Orthorhombic Rb2AgP from first principles

This crystal was derived from Na2AgP (Cmcm; itself a constructed crystal) by replacing Na by Rb.

Method
The geometry is from PBEsol (VASP, 520 eV cutoff) under symmetry constraints. Single-point runs followed with the hybrid HSE06 (VASP). Values from the machine-learned potential PET-OMAD-S and r2SCAN (VASP) follow a separate relaxation.

Computing times, on virtual CPUs of a shared Intel Xeon server
Method | k-points | One run
PBEsol (VASP) | 4×4×4 | 2.1 min on 1 CPU
r2SCAN (VASP) | 4×4×4 | 3.6 min on 1 CPU
MS-PBEl (VASP) | 4×4×4 | 5 min on 1 CPU
HSE06 (VASP) | 2×2×2 | 7 min on 1 CPU
revPBE0 (VASP) | 3×3×3 | 2.1 min on 16 CPUs
PET-OMAD-S | n/a | under 1 s on 1 CPU
One run is the wall time to compute the 8-atom cell from scratch, at fixed geometry with those k-points, plus any analysis of its bands, orbitals and charges, which differs between methods. Semilocal runs correct the energies, forces and stresses of revPBE0 (VASP) for a coarse k-mesh, and a single run's time leaves them out.

The formation energy's elemental references include orthorhombic P.

Structure
The crystal is orthorhombic (Cmcm). Its primitive cell in fractional coordinates:
a, b, c = 6.437, 6.437, 6.053 Å; α, β, γ = 90°, 90°, 74.53°
Rb 0.8118 0.529 0.25
Rb 0.1882 0.471 0.75
Rb 0.529 0.8118 0.75
Rb 0.471 0.1882 0.25
P 0.2428 0.7572 0.25
P 0.7572 0.2428 0.75
Ag 0 0 0
Ag 0 0 0.5

Stability
At 0 K, r2SCAN finds no imaginary vibration at the zone centre.

Properties
Property | PBEsol | HSE06 | PET-OMAD-S | r2SCAN
Band gap (eV) | 1.09 | 1.84 | n/a | 1.42
Formation energy (eV/atom) | −0.308 | n/a | −0.301 | −0.413
Volume per atom (Å³) | 30.22 | n/a | 30.12 | 31.29
Bulk modulus (GPa) | n/a | n/a | 22 | 22
Harmonic-mean electron mass (m_e) | 0.373 | n/a | n/a | 0.434
Harmonic-mean hole mass (m_e) | 1.52 | n/a | n/a | 1.86
Shear modulus (GPa) | n/a | n/a | 12 | 10

In PBEsol the gap is direct; the valence edge is mainly P p and Ag d; the conduction edge is mainly Ag p and Rb d. revPBE0 typically makes a semiconductor's gap 0.6 eV too wide. The hybrid revPBE0 in the program VASP disagrees on the band gap, giving 2.49 eV.